Relaxed point defects in IrBi3O9Ga2 (P-3)

Each is one defect in a periodic cell, named by the atoms that it adds and removes. Nearby atoms may have rearranged, and its site needn't be the most stable one. Unless it was free, the lattice is the bulk crystal's, which may come from another functional.

Ir in place of one O atom (Bi24Ga16Ir9O71, charge +1), loosely relaxed in r2SCAN+rVV10:
120
Lattice="10.37 0 0 5.185 8.9807 0 0 0 18.7765" pbc="T T T"
O 1.844 2.878 0.905
O 7.003 6.144 0.944
O 4.435 1.583 0.964
O 9.595 7.381 1.01
O 9.45 1.724 1.148
O 6.878 2.924 1.085
O 4.571 4.483 1.064
O 9.755 4.504 1.082
O 12.064 6.064 1.092
O 7.216 0.002 1.207
O 4.268 7.272 1.179
Ir 2.194 0.047 2.075
Bi 2.689 4.46 2.074
Bi 7.869 4.52 2.068
Bi 5.234 0.005 2.159
Bi 10.026 0.019 2.364
Bi 2.483 1.415 4.339
Bi 7.68 1.521 4.327
Bi 5.17 5.981 4.287
Bi 10.292 5.988 4.3
O 3.455 3.096 5.171
O 6.076 4.337 5.242
O 11.242 4.348 5.22
O 13.626 5.98 5.198
O 5.803 1.46 5.274
O 10.973 1.471 5.279
O 8.649 3.132 5.266
O 8.424 5.979 5.282
O 6.046 7.613 5.291
O 11.227 7.611 5.261
O 8.65 8.834 5.341
O 13.811 8.884 5.306
Ga 5.114 2.97 6.311
Ga 10.299 2.987 6.339
Ga 12.896 4.478 6.295
Ga 12.895 7.473 6.318
Ga 7.713 4.48 6.374
Ga 7.707 7.468 6.382
Ga 10.299 8.959 6.411
Ga 15.473 8.972 6.409
O 4.399 1.503 7.449
O 6.766 3.099 7.416
O 11.971 3.105 7.382
O 4.176 4.339 7.36
O 9.38 4.351 7.435
O 6.983 5.972 7.446
O 12.194 5.97 7.382
O 14.536 7.582 7.432
O 9.59 1.502 7.472
O 9.365 7.58 7.481
O 6.769 8.837 7.472
O 11.957 8.822 7.457
Bi 2.522 1.507 8.409
Bi 7.701 1.487 8.412
Bi 5.095 5.942 8.385
Bi 10.349 5.957 8.404
Bi 5.189 2.981 10.47
Bi 10.375 2.987 10.465
Bi 7.789 7.478 10.452
Bi 12.964 7.477 10.463
O 3.531 0.12 11.443
O 8.715 0.118 11.437
O 0.953 1.375 11.446
O 6.135 1.365 11.447
O 3.319 2.977 11.443
O 8.502 2.975 11.431
O 6.127 4.61 11.432
O 11.312 4.61 11.443
O 3.542 5.86 11.441
O 8.733 5.859 11.436
O 5.916 7.468 11.427
O 11.097 7.47 11.446
Ga 2.607 1.489 12.543
Ga 7.789 1.486 12.537
Ga 2.605 4.482 12.498
Ga 7.791 4.482 12.489
Ga 5.201 5.978 12.525
Ga 10.38 5.979 12.536
Ga 5.2 8.972 12.486
Ga 10.377 8.972 12.502
O 1.652 0.129 13.613
O 6.843 0.117 13.621
O 4.267 1.35 13.622
O 9.446 1.343 13.606
O 1.906 2.997 13.626
O 7.091 2.994 13.608
O 4.252 4.616 13.608
O 9.437 4.608 13.606
O 6.858 5.835 13.61
O 12.04 5.836 13.618
O 4.507 7.482 13.603
O 9.675 7.483 13.623
Bi 5.21 2.995 14.565
Bi 10.383 2.98 14.559
Bi 7.783 7.479 14.563
Bi 12.998 7.463 14.553
Bi 10.372 0.021 16.535
Bi 2.666 4.471 16.521
Bi 7.862 4.516 16.521
Bi 10.504 8.976 16.465
O 11.097 4.449 17.43
O 5.924 4.565 17.441
O 8.541 8.977 17.409
O 6.231 1.637 17.467
O 3.582 2.767 17.47
O 8.76 6.208 17.478
O 11.415 7.347 17.488
O 8.539 0.006 17.607
O 1.018 1.575 17.565
O 8.756 2.89 17.591
O 3.579 6.101 17.57
O 6.181 7.475 17.617
Ir 5.261 3.009 18.62
Ir 10.434 5.986 18.631
Ir 2.683 1.34 18.727
Ir 7.829 1.515 18.749
Ir 10.455 2.99 18.695
Ir 5.264 6.018 18.701
Ir 13.026 7.468 18.758
Ir 7.849 7.679 18.766

Ir in place of one O atom (Bi24Ga16Ir9O71, charge -1), loosely relaxed in r2SCAN+rVV10:
120
Lattice="10.37 0 0 5.185 8.9807 0 0 0 18.7765" pbc="T T T"
Ir 2.674 1.57 0.017
Ir 7.847 7.436 0.099
O 12.179 3.144 0.899
O 7.062 0.016 1.122
O 9.447 1.726 1.113
O 4.388 1.774 1.086
O 6.873 2.865 1.1
O 4.551 4.465 1.12
O 9.728 4.501 1.08
O 6.909 5.962 1.137
O 12.057 6.118 1.135
O 9.587 7.208 1.126
O 4.259 7.266 1.156
Ir 2.148 0.051 1.856
Bi 5.099 0.019 2.145
Bi 7.89 4.398 2.141
Bi 2.694 4.549 2.165
Bi 10.021 0.023 2.367
Bi 2.458 1.438 4.194
Bi 7.671 1.48 4.282
Bi 5.155 5.986 4.262
Bi 10.306 6.008 4.257
O 10.974 1.456 5.248
O 3.473 3.108 5.216
O 8.633 3.107 5.245
O 6.072 4.353 5.238
O 11.24 4.365 5.212
O 8.429 5.991 5.24
O 13.634 5.996 5.23
O 5.83 1.47 5.305
O 6.021 7.6 5.3
O 11.218 7.608 5.283
O 8.624 8.898 5.319
O 13.788 8.889 5.342
Ga 5.102 2.985 6.305
Ga 10.302 2.983 6.288
Ga 7.714 4.484 6.333
Ga 12.907 4.47 6.285
Ga 7.705 7.489 6.324
Ga 12.886 7.473 6.335
Ga 5.1 0 6.388
Ga 15.47 8.98 6.392
O 6.762 3.124 7.418
O 11.954 3.115 7.376
O 4.182 4.358 7.4
O 9.378 4.354 7.396
O 7.007 5.982 7.417
O 12.191 5.962 7.395
O 9.347 7.597 7.446
O 4.418 1.512 7.479
O 9.6 1.516 7.462
O 14.529 7.602 7.46
O 6.761 8.828 7.466
O 11.938 8.812 7.482
Bi 2.513 1.508 8.382
Bi 7.7 1.497 8.391
Bi 5.129 5.966 8.38
Bi 10.323 5.967 8.37
Bi 5.18 3.003 10.423
Bi 10.376 3.003 10.421
Bi 7.777 7.478 10.416
Bi 12.96 7.471 10.418
O 3.525 0.132 11.38
O 8.709 0.126 11.378
O 0.944 1.377 11.391
O 6.128 1.375 11.384
O 3.305 2.99 11.393
O 8.493 2.986 11.373
O 6.126 4.627 11.397
O 11.315 4.626 11.402
O 3.546 5.856 11.401
O 8.731 5.859 11.393
O 5.904 7.473 11.395
O 11.086 7.476 11.391
Ga 5.186 0 12.453
Ga 2.597 1.498 12.492
Ga 7.782 1.495 12.483
Ga 2.603 4.494 12.476
Ga 7.789 4.489 12.458
Ga 5.192 5.984 12.507
Ga 10.38 5.985 12.503
Ga 5.186 8.978 12.454
O 1.653 0.128 13.549
O 9.441 1.36 13.545
O 7.079 2.999 13.55
O 6.833 0.131 13.554
O 4.257 1.362 13.554
O 1.887 3.001 13.572
O 4.26 4.601 13.569
O 9.443 4.6 13.557
O 6.862 5.859 13.569
O 12.045 5.87 13.571
O 4.473 7.49 13.561
O 9.657 7.488 13.555
Bi 10.379 2.973 14.547
Bi 7.787 7.497 14.537
Bi 5.212 2.973 14.55
Bi 12.972 7.506 14.553
Bi 2.694 4.511 16.51
Bi 7.884 4.498 16.505
Bi 5.28 8.972 16.627
Bi 10.331 8.975 16.611
O 3.67 2.803 17.36
O 11.106 4.459 17.369
O 5.963 4.551 17.417
O 8.828 6.169 17.43
O 6.21 1.648 17.452
O 1.064 1.663 17.53
O 8.782 2.813 17.496
O 11.405 7.348 17.477
O 3.606 6.15 17.55
O 6.233 7.354 17.622
O 13.739 8.974 17.568
O 8.524 8.962 17.744
Ir 5.278 3.032 18.631
Ir 10.466 5.962 18.64
Ir 7.819 1.5 18.711
Ir 10.433 3.025 18.665
Ir 5.252 5.966 18.733
Ir 13.009 7.485 18.749

Ir in place of one O atom (Bi24Ga16Ir9O71, charge -3), loosely relaxed in r2SCAN+rVV10:
120
Lattice="10.37 0 0 5.185 8.9807 0 0 0 18.7765" pbc="T T T"
Ir 10.268 6.003 0.025
Ir 12.933 7.358 0.161
Ir 5.155 5.854 0.26
Ir 7.719 7.455 0.251
O 12.306 3.358 0.388
O 9.804 1.208 0.463
O 4.364 1.399 0.94
O 9.502 4.38 0.935
O 6.955 2.764 1.106
O 12.312 8.965 1.234
O 2.003 0.143 1.314
O 4.571 4.247 1.345
O 11.85 6.109 1.309
O 9.392 7.243 1.416
O 6.788 6.106 1.482
O 4.024 6.946 1.469
Bi 7.831 4.355 2.22
Bi 12.911 4.422 2.168
Bi 10.401 8.954 2.241
Bi 10.448 0.229 2.358
Bi 2.851 1.59 4.011
Bi 7.777 1.511 4.135
Bi 5.125 5.975 4.14
Bi 10.427 5.93 4.248
Ir 10.695 2.062 4.256
O 6.093 7.6 5.103
O 8.767 8.809 5.145
O 5.906 1.506 5.244
O 8.739 3.107 5.213
O 6.147 4.4 5.206
O 8.533 5.961 5.195
O 13.785 8.854 5.165
O 3.544 3.21 5.306
O 13.684 5.99 5.274
O 11.29 7.579 5.254
O 11.29 4.466 5.472
Ga 10.377 0.161 6.033
Ga 7.76 7.518 6.156
Ga 5.17 0.016 6.268
Ga 5.208 3.031 6.267
Ga 7.781 4.521 6.293
Ga 12.966 7.503 6.288
Ga 2.646 4.519 6.414
Ga 10.412 3.031 6.55
O 6.821 8.934 7.189
O 7.081 6.057 7.34
O 14.65 7.72 7.284
O 4.503 1.53 7.414
O 6.861 3.148 7.37
O 9.379 7.663 7.395
O 11.993 8.833 7.416
O 9.643 1.506 7.476
O 4.313 4.407 7.474
O 9.391 4.389 7.498
O 12.308 6.045 7.509
O 12.068 3.174 7.605
Bi 2.619 1.405 8.326
Bi 5.204 6.138 8.289
Bi 7.722 1.499 8.355
Bi 10.365 6.076 8.359
Bi 5.181 3.015 10.422
Bi 10.359 3.006 10.428
Bi 12.951 7.494 10.442
Bi 7.761 7.496 10.457
O 3.523 0.136 11.425
O 8.696 0.146 11.414
O 0.934 1.378 11.401
O 6.103 1.386 11.435
O 3.3 2.996 11.395
O 8.474 2.994 11.402
O 6.114 4.643 11.401
O 11.293 4.643 11.396
O 3.526 5.867 11.401
O 8.71 5.87 11.407
O 5.884 7.495 11.422
O 11.07 7.492 11.416
Ga 5.178 0.009 12.515
Ga 10.352 0.018 12.495
Ga 2.585 1.511 12.511
Ga 7.76 1.506 12.525
Ga 7.768 4.493 12.488
Ga 12.947 4.5 12.48
Ga 5.169 5.995 12.513
Ga 10.357 5.995 12.525
O 1.64 0.138 13.568
O 6.837 0.113 13.6
O 4.24 1.384 13.598
O 9.427 1.384 13.578
O 1.857 3.008 13.559
O 7.039 3.01 13.581
O 4.235 4.614 13.559
O 9.423 4.608 13.564
O 6.832 5.874 13.573
O 12.023 5.877 13.57
O 4.443 7.494 13.574
O 9.614 7.493 13.585
Bi 5.166 3.015 14.594
Bi 10.368 2.992 14.586
Bi 7.731 7.503 14.585
Bi 12.964 7.471 14.611
Bi 7.809 4.461 16.651
Bi 10.281 8.952 16.672
Bi 2.533 4.36 16.804
Bi 5.222 8.961 16.882
O 1.17 1.884 17.237
O 8.751 2.599 17.331
O 3.758 2.627 17.371
O 10.795 4.675 17.372
O 6.19 1.618 17.496
O 13.558 8.743 17.531
O 5.985 4.494 17.688
O 8.578 6.137 17.7
O 11.258 7.423 17.716
O 8.376 8.8 17.665
O 3.5 5.91 17.843
O 6.041 7.311 17.921
Ir 10.406 3.009 18.456
Ir 7.851 1.348 18.648
Ir 2.658 1.504 18.624
Ir 5.275 2.898 18.737

Ir in place of one O atom (Bi24Ga16Ir9O71, charge -2, atomic moments summing to 0.8 μB), loosely relaxed in r2SCAN+rVV10:
120
Lattice="10.37 0 0 5.185 8.9807 0 0 0 18.7765" pbc="T T T"
Ir 2.704 1.563 0.029
Ir 7.88 7.445 0.151
O 1.822 3.152 0.854
O 7.036 0.022 1.078
O 9.434 1.74 1.082
O 4.405 1.804 1.073
O 6.878 2.88 1.067
O 4.563 4.474 1.103
O 9.733 4.488 1.055
O 12.062 6.107 1.115
O 6.901 5.984 1.169
O 4.232 7.248 1.179
O 9.608 7.172 1.161
Ir 2.179 0.062 1.939
Bi 7.897 4.394 2.125
Bi 2.702 4.541 2.139
Bi 5.054 0.04 2.182
Bi 10.02 0.043 2.341
Bi 2.451 1.439 4.204
Bi 7.673 1.44 4.246
Bi 5.142 5.997 4.261
Bi 10.316 6.011 4.254
O 3.474 3.106 5.241
O 8.624 3.091 5.24
O 6.062 4.365 5.243
O 11.239 4.366 5.227
O 8.437 5.993 5.244
O 5.847 1.461 5.341
O 10.973 1.452 5.279
O 13.634 5.997 5.261
O 6.013 7.594 5.324
O 11.209 7.589 5.326
O 8.622 8.9 5.347
O 13.771 8.883 5.386
Ga 5.107 2.981 6.308
Ga 10.291 2.979 6.286
Ga 7.714 4.477 6.316
Ga 12.908 4.467 6.3
Ga 7.705 7.487 6.329
Ga 5.099 0.001 6.403
Ga 12.881 7.469 6.366
Ga 15.461 8.976 6.406
O 6.759 3.136 7.431
O 11.946 3.117 7.391
O 4.183 4.35 7.422
O 9.37 4.346 7.397
O 7.017 5.975 7.421
O 12.194 5.954 7.428
O 4.42 1.513 7.504
O 9.6 1.516 7.486
O 9.338 7.6 7.471
O 14.527 7.6 7.497
O 6.755 8.819 7.486
O 11.927 8.798 7.526
Bi 2.507 1.508 8.386
Bi 7.693 1.503 8.394
Bi 5.143 5.957 8.388
Bi 10.311 5.958 8.375
Bi 5.179 2.999 10.413
Bi 10.374 2.999 10.409
Bi 7.777 7.482 10.406
Bi 12.958 7.473 10.403
O 3.526 0.135 11.373
O 8.709 0.127 11.369
O 0.943 1.374 11.382
O 6.127 1.372 11.378
O 3.302 2.989 11.381
O 8.491 2.985 11.365
O 6.127 4.627 11.384
O 11.316 4.627 11.385
O 3.546 5.855 11.385
O 8.728 5.857 11.381
O 5.902 7.476 11.384
O 11.08 7.477 11.378
Ga 5.186 -0.001 12.45
Ga 2.597 1.5 12.486
Ga 7.781 1.494 12.479
Ga 2.602 4.495 12.465
Ga 7.788 4.488 12.452
Ga 5.191 5.983 12.495
Ga 10.38 5.984 12.491
Ga 5.184 8.978 12.45
O 1.656 0.126 13.538
O 6.835 0.126 13.545
O 4.258 1.367 13.545
O 9.441 1.362 13.536
O 7.075 2.999 13.538
O 9.448 4.596 13.541
O 4.47 7.488 13.548
O 9.65 7.485 13.542
O 1.882 3.002 13.555
O 4.262 4.598 13.552
O 6.863 5.864 13.554
O 12.046 5.875 13.552
Bi 7.784 7.496 14.541
Bi 5.21 2.977 14.555
Bi 10.381 2.974 14.552
Bi 12.972 7.503 14.555
Bi 2.701 4.524 16.51
Bi 7.889 4.502 16.501
Bi 5.277 8.965 16.635
Bi 10.339 8.97 16.612
O 3.661 2.811 17.342
O 11.099 4.459 17.338
O 6.207 1.668 17.413
O 5.964 4.583 17.4
O 8.811 6.163 17.439
O 1.079 1.641 17.525
O 8.788 2.805 17.466
O 3.624 6.162 17.538
O 11.411 7.335 17.456
O 13.708 8.971 17.527
O 6.251 7.399 17.671
O 8.578 8.95 17.789
Ir 5.277 3.049 18.606
Ir 10.439 3.015 18.637
Ir 10.465 5.955 18.631
Ir 7.807 1.5 18.684
Ir 5.261 5.99 18.739
Ir 13.003 7.486 18.741

Bi in place of one O atom (Bi25Ga16Ir8O71, charge +1), loosely relaxed in r2SCAN+rVV10:
120
Lattice="10.37 0 0 5.185 8.9807 0 0 0 18.7765" pbc="T T T"
O 9.654 7.412 0.76
O 12.125 5.985 0.877
O 6.984 6.06 0.903
O 4.255 7.274 0.919
O 12.375 8.873 0.932
O 9.41 1.595 1.038
O 6.942 2.769 0.985
O 4.631 4.431 1.044
O 9.779 4.439 0.984
O 4.369 1.538 1.074
O 1.707 2.636 1.116
Bi 2.68 4.385 1.933
Bi 7.889 4.412 1.946
Bi 7.287 8.527 2.084
Bi 10.545 8.887 2.051
Bi 14.745 8.871 2.323
Bi 5.135 6.026 4.418
Bi 10.314 6.057 4.407
Bi 7.649 1.643 4.457
Bi 2.54 1.664 4.466
O 3.448 0.012 5.408
O 8.621 0.014 5.394
O 5.796 1.591 5.419
O 11.011 1.582 5.367
O 8.655 3.234 5.381
O 3.498 3.266 5.42
O 6.08 4.435 5.406
O 11.263 4.455 5.383
O 8.439 6.077 5.365
O 13.628 6.082 5.374
O 6.032 7.686 5.362
O 11.224 7.703 5.36
Ga 7.706 7.578 6.429
Ga 12.892 7.583 6.432
Ga 5.104 0.086 6.497
Ga 10.298 0.087 6.47
Ga 5.128 3.093 6.513
Ga 10.317 3.084 6.451
Ga 7.729 4.587 6.494
Ga 12.91 4.6 6.501
O 11.966 3.203 7.543
O 7.013 6.087 7.541
O 12.193 6.094 7.543
O 9.353 7.692 7.542
O 14.536 7.71 7.539
O 6.766 8.917 7.543
O 11.952 8.92 7.549
O 4.412 1.592 7.597
O 9.609 1.593 7.551
O 6.794 3.202 7.57
O 9.386 4.443 7.552
O 4.196 4.46 7.594
Bi 2.514 1.562 8.525
Bi 7.732 1.553 8.516
Bi 5.141 6.105 8.522
Bi 10.318 6.076 8.51
Bi 5.205 2.986 10.447
Bi 10.362 2.997 10.453
Bi 7.8 7.484 10.453
Bi 12.962 7.493 10.452
O 3.544 0.129 11.431
O 8.717 0.126 11.438
O 0.953 1.378 11.429
O 3.325 2.974 11.415
O 8.499 2.971 11.447
O 6.135 4.619 11.418
O 11.309 4.619 11.418
O 3.548 5.87 11.42
O 8.737 5.86 11.441
O 5.92 7.473 11.415
O 11.097 7.467 11.44
O 6.145 1.371 11.456
Ga 2.609 1.486 12.521
Ga 2.609 4.48 12.457
Ga 7.791 4.48 12.482
Ga 5.207 5.98 12.509
Ga 10.385 5.973 12.535
Ga 5.204 8.976 12.472
Ga 10.39 8.97 12.49
Ga 7.791 1.478 12.552
O 1.663 0.117 13.59
O 6.846 0.101 13.627
O 4.264 1.336 13.614
O 9.453 1.335 13.613
O 1.919 2.991 13.591
O 7.085 2.993 13.624
O 4.251 4.617 13.576
O 9.435 4.603 13.609
O 6.858 5.824 13.602
O 12.043 5.807 13.599
O 4.526 7.48 13.594
O 9.688 7.48 13.614
Bi 5.186 2.993 14.543
Bi 10.405 2.975 14.548
Bi 13.012 7.423 14.547
Bi 7.791 7.464 14.548
Bi 10.522 8.911 16.315
Bi 2.674 4.35 16.434
Bi 7.816 4.382 16.394
Bi 5.224 8.928 16.385
O 11.411 7.179 17.229
O 3.384 -0.001 17.279
O 3.645 6.04 17.327
O 13.652 8.916 17.29
O 6.178 1.579 17.358
O 8.827 2.795 17.41
O 11.122 4.317 17.366
O 5.913 4.397 17.395
O 8.739 6.017 17.406
O 6.203 7.291 17.364
O 1.01 1.423 17.556
O 3.447 2.859 17.73
Ir 7.841 1.431 18.537
Ir 10.46 5.883 18.488
Ir 13.021 7.376 18.478
Ir 7.894 7.546 18.483
Ir 5.251 2.909 18.636
Ir 10.468 2.868 18.645
Ir 5.282 5.924 18.561
Ir 2.662 1.22 18.727

Bi in place of one O atom (Bi25Ga16Ir8O71, charge -1), loosely relaxed in r2SCAN+rVV10:
120
Lattice="10.37 0 0 5.185 8.9807 0 0 0 18.7765" pbc="T T T"
Ir 5.159 2.965 0.122
Ir 10.466 2.957 0.089
Ir 2.606 1.245 0.162
O 7.306 5.673 0.175
O 9.843 7.803 0.248
O 4.42 7.561 0.81
O 12.11 6.082 0.874
O 12.381 8.959 0.984
O 6.925 2.832 1.085
O 9.807 4.643 1.071
O 9.374 1.735 1.213
O 4.708 4.609 1.214
O 4.296 1.59 1.387
O 1.545 2.394 1.483
Bi 2.601 4.333 1.774
Bi 7.881 4.577 2.023
Bi 10.5 8.831 2.102
Bi 7.474 7.907 2.211
Bi 15.051 8.97 2.4
Bi 2.534 1.592 4.284
Bi 7.636 1.566 4.312
Bi 5.081 5.935 4.299
Bi 10.326 5.991 4.315
O 5.802 1.523 5.348
O 11.01 1.502 5.266
O 8.636 3.143 5.307
O 6.078 4.373 5.31
O 11.248 4.384 5.312
O 8.453 6.008 5.286
O 13.586 6.024 5.315
O 6.003 7.591 5.271
O 11.202 7.629 5.313
O 8.618 8.94 5.337
O 13.772 8.935 5.331
O 3.486 3.2 5.353
Ga 7.696 7.516 6.322
Ga 5.085 0.033 6.414
Ga 10.282 0.02 6.358
Ga 5.112 3.031 6.411
Ga 10.306 3.002 6.351
Ga 7.722 4.514 6.392
Ga 12.902 4.528 6.418
Ga 12.872 7.521 6.367
O 7.011 6.022 7.444
O 6.744 8.844 7.448
O 4.404 1.537 7.531
O 9.608 1.526 7.472
O 11.948 3.138 7.469
O 6.771 3.151 7.497
O 4.194 4.41 7.523
O 9.374 4.375 7.468
O 12.174 6.022 7.488
O 9.331 7.64 7.47
O 14.526 7.654 7.463
O 11.931 8.858 7.497
Bi 2.494 1.49 8.425
Bi 7.723 1.507 8.43
Bi 10.288 6.018 8.432
Bi 5.147 6.056 8.431
Bi 5.161 3.007 10.422
Bi 10.367 3.017 10.429
Bi 7.77 7.501 10.429
Bi 12.97 7.483 10.43
O 8.713 0.14 11.4
O 3.525 0.152 11.39
O 0.936 1.39 11.401
O 6.127 1.387 11.392
O 3.293 2.999 11.415
O 8.487 2.993 11.394
O 6.109 4.634 11.396
O 11.309 4.639 11.406
O 3.536 5.869 11.43
O 8.724 5.871 11.387
O 5.893 7.488 11.399
O 11.089 7.485 11.386
Ga 5.188 0.013 12.456
Ga 10.373 0.013 12.475
Ga 2.584 1.508 12.514
Ga 7.778 1.497 12.5
Ga 7.775 4.502 12.453
Ga 12.963 4.496 12.496
Ga 5.19 5.996 12.519
Ga 10.378 5.999 12.5
O 9.668 7.501 13.543
O 1.655 0.132 13.555
O 6.835 0.126 13.56
O 4.255 1.376 13.563
O 9.434 1.38 13.578
O 1.862 3.011 13.594
O 7.074 3.006 13.561
O 4.256 4.612 13.59
O 9.42 4.631 13.554
O 6.859 5.859 13.562
O 12.03 5.853 13.594
O 4.489 7.502 13.584
Bi 5.215 2.982 14.549
Bi 7.805 7.483 14.537
Bi 10.342 3.028 14.558
Bi 12.971 7.483 14.566
Bi 0.082 0.047 16.492
Bi 2.748 4.315 16.629
Bi 10.455 8.936 16.563
Bi 7.74 4.585 16.747
O 9.018 6.35 16.986
O 6.216 7.22 17.207
O 11.567 7.157 17.171
O 3.245 0.231 17.309
O 8.499 0.063 17.351
O 3.602 6.117 17.398
O 5.646 4.324 17.464
O 11.17 4.308 17.462
O 6.078 1.582 17.634
O 8.837 2.996 17.613
O 0.929 1.423 17.837
Ir 7.935 7.573 18.329
O 3.199 3.188 18.391
Ir 10.513 5.993 18.393
Ir 5.302 5.974 18.539
Ir 13.064 7.491 18.519
Ir 7.848 1.534 18.665

Bi in place of one O atom (Bi25Ga16Ir8O71, charge -3), loosely relaxed in r2SCAN+rVV10:
120
Lattice="10.37 0 0 5.185 8.9807 0 0 0 18.7765" pbc="T T T"
O 9.862 7.839 0.066
Ir 2.587 1.217 0.245
Ir 10.454 2.958 0.192
O 7.275 5.673 0.155
Ir 5.118 2.96 0.266
O 4.501 7.78 0.437
O 12.148 6.043 0.708
O 12.348 8.868 0.857
O 9.788 4.692 1.111
O 6.91 2.828 1.194
O 9.326 1.694 1.253
O 4.656 4.689 1.275
O 4.268 1.507 1.485
O 1.547 2.374 1.579
Bi 2.547 4.365 1.787
Bi 7.855 4.622 2.076
Bi 7.488 8.007 2.191
Bi 10.66 8.826 2.27
Bi 14.951 8.831 2.342
Bi 7.691 1.566 4.216
Bi 2.502 1.602 4.25
Bi 5.101 5.962 4.278
Bi 10.335 5.978 4.267
O 11.035 1.517 5.335
O 3.509 3.193 5.349
O 6.095 4.411 5.321
O 11.278 4.386 5.341
O 8.474 6.031 5.28
O 13.614 6.03 5.313
O 6.017 7.603 5.284
O 11.212 7.615 5.3
O 8.635 8.971 5.329
O 5.886 1.546 5.37
O 8.659 3.162 5.391
O 13.781 8.967 5.381
Ga 7.719 7.538 6.302
Ga 12.888 7.53 6.349
Ga 10.288 0.038 6.372
Ga 5.115 0.052 6.373
Ga 5.147 3.041 6.382
Ga 10.317 3.025 6.38
Ga 7.752 4.529 6.395
Ga 12.923 4.525 6.405
O 7.045 6.042 7.447
O 4.442 1.548 7.526
O 9.64 1.538 7.546
O 6.772 3.196 7.538
O 11.972 3.154 7.512
O 4.212 4.411 7.518
O 9.401 4.41 7.527
O 12.214 6.032 7.493
O 9.348 7.67 7.457
O 14.543 7.657 7.478
O 6.761 8.839 7.465
O 11.933 8.838 7.509
Bi 2.53 1.488 8.417
Bi 7.713 1.513 8.418
Bi 5.173 6.053 8.416
Bi 10.325 6.069 8.431
Bi 5.161 3.015 10.411
Bi 10.372 3.017 10.4
Bi 7.77 7.492 10.419
Bi 12.979 7.467 10.418
O 3.529 0.146 11.373
O 8.72 0.134 11.375
O 0.935 1.381 11.377
O 6.121 1.383 11.37
O 3.289 2.998 11.408
O 8.487 2.993 11.369
O 6.113 4.632 11.4
O 11.314 4.637 11.398
O 3.543 5.854 11.429
O 8.726 5.865 11.382
O 5.894 7.476 11.392
O 11.094 7.48 11.376
Ga 0.003 0.002 12.468
Ga 5.189 0.005 12.452
Ga 2.578 1.502 12.496
Ga 7.778 1.491 12.471
Ga 2.592 4.49 12.502
Ga 7.779 4.497 12.454
Ga 5.19 5.99 12.532
Ga 10.382 5.994 12.498
O 1.659 0.123 13.529
O 6.841 0.12 13.527
O 4.251 1.375 13.542
O 9.432 1.379 13.547
O 7.074 2.994 13.536
O 9.427 4.616 13.542
O 9.66 7.494 13.528
O 1.843 3 13.58
O 4.262 4.588 13.594
O 6.865 5.86 13.568
O 12.035 5.857 13.587
O 4.475 7.496 13.569
Bi 5.226 2.952 14.554
Bi 10.331 3.006 14.566
Bi 7.807 7.492 14.559
Bi 12.959 7.491 14.587
Bi 0.058 0.05 16.618
Bi 2.746 4.226 16.656
Bi 7.67 4.55 16.835
Bi 10.435 8.899 16.753
O 8.955 6.319 16.94
O 11.549 6.99 17.032
O 6.202 7.14 17.136
O 3.623 6.097 17.22
O 8.373 0.157 17.257
O 3.168 0.28 17.315
O 11.167 4.238 17.51
O 5.579 4.25 17.561
O 6.002 1.626 17.736
O 8.828 3.025 17.723
O 0.917 1.458 17.915
Ir 10.48 5.965 18.33
Ir 13.048 7.482 18.339
Ir 7.918 7.569 18.277
O 3.176 3.185 18.488
Ir 5.262 5.981 18.492
Ir 7.798 1.544 18.704
